Relaxed structures: SnSe2 on TiNBr

In the stack, the two sheets are strained by up to about 3% to share a cell.

The stack (Br24N24Se26Sn13Ti24), relaxed in r2SCAN+rVV10:
111
Lattice="13.5962 0 0 6.7981 11.8444 0 0 0 26.1141" pbc="T T F"
Br 3.399 1.974 7.014
Br 6.798 1.974 7.014
Br 10.197 1.974 7.014
Br 13.596 1.974 7.014
Br 3.399 5.922 7.014
Br 6.798 5.922 7.014
Br 10.197 5.922 7.014
Br 13.596 5.922 7.014
Br 6.798 9.87 7.014
Br 10.197 9.87 7.014
Br 13.596 9.87 7.014
Br 16.995 9.87 7.014
Ti 1.7 1.974 8.996
Ti 5.098 1.975 8.996
Ti 8.497 1.974 8.995
Ti 11.897 1.974 8.995
Ti 5.099 5.922 8.996
Ti 8.498 5.923 8.995
Ti 11.897 5.922 8.996
Ti 15.296 5.922 8.996
Ti 8.498 9.87 8.996
Ti 11.896 9.87 8.996
Ti 15.296 9.87 8.995
Ti 18.695 9.87 8.995
N 1.701 0 9.405
N 5.098 0 9.404
N 8.497 0 9.4
N 11.898 0 9.402
N 5.097 3.948 9.404
N 8.497 3.948 9.403
N 11.897 3.948 9.404
N 15.295 3.948 9.405
N 5.099 7.896 9.405
N 8.498 7.896 9.406
N 11.897 7.896 9.406
N 15.296 7.896 9.405
N 3.399 1.974 10.076
N 6.798 1.975 10.075
N 10.197 1.974 10.075
N 13.596 1.974 10.076
N 3.399 5.922 10.076
N 6.798 5.923 10.075
N 10.197 5.923 10.076
N 13.596 5.922 10.077
N 6.798 9.87 10.075
N 10.197 9.87 10.076
N 13.596 9.87 10.076
N 16.995 9.87 10.075
Ti -0.001 -0.001 10.483
Ti 3.398 0 10.485
Ti 6.798 0.001 10.48
Ti 10.197 0 10.478
Ti 3.4 3.949 10.486
Ti 6.799 3.949 10.482
Ti 10.198 3.948 10.482
Ti 13.597 3.948 10.485
Ti 6.798 7.896 10.486
Ti 10.197 7.896 10.487
Ti 13.596 7.897 10.486
Ti 16.995 7.896 10.485
Br 8.503 0.002 12.45
Br 5.104 0.007 12.463
Br 11.887 3.944 12.462
Br 15.291 3.946 12.471
Br 5.095 3.954 12.466
Br 8.489 3.953 12.457
Br 5.103 7.893 12.468
Br 8.497 7.896 12.471
Br 11.899 7.898 12.472
Br 15.303 7.895 12.468
Br 8.499 11.841 12.469
Br 18.696 11.836 12.455
Se 1.88 1.691 15.94
Se 5.542 2.595 15.942
Se 12.867 4.426 15.948
Se 16.524 5.338 15.936
Se 6.588 6.243 15.934
Se 10.245 7.151 15.94
Se 13.899 8.068 15.944
Se 17.562 8.983 15.94
Se 7.627 9.889 15.936
Se 11.285 10.793 15.945
Se 11.812 0.788 15.953
Se 9.207 3.506 15.952
Se 14.946 11.708 15.958
Sn 0.312 0.17 17.535
Sn 3.97 1.081 17.535
Sn 7.63 1.992 17.54
Sn 11.292 2.904 17.54
Sn 14.953 3.814 17.534
Sn 5.016 4.726 17.532
Sn 8.677 5.638 17.534
Sn 12.337 6.549 17.536
Sn 15.997 7.459 17.534
Sn 6.063 8.37 17.532
Sn 9.723 9.28 17.535
Sn 13.381 10.191 17.54
Sn 17.044 11.102 17.54
Se 6.06 0.473 19.13
Se 9.722 1.384 19.131
Se 13.387 2.295 19.128
Se 3.448 3.207 19.126
Se 7.106 4.119 19.126
Se 10.769 5.029 19.128
Se 14.432 5.94 19.127
Se 4.496 6.852 19.124
Se 8.155 7.762 19.126
Se 11.814 8.673 19.129
Se 15.476 9.58 19.129
Se 19.137 10.495 19.127
Se 9.2 11.406 19.127
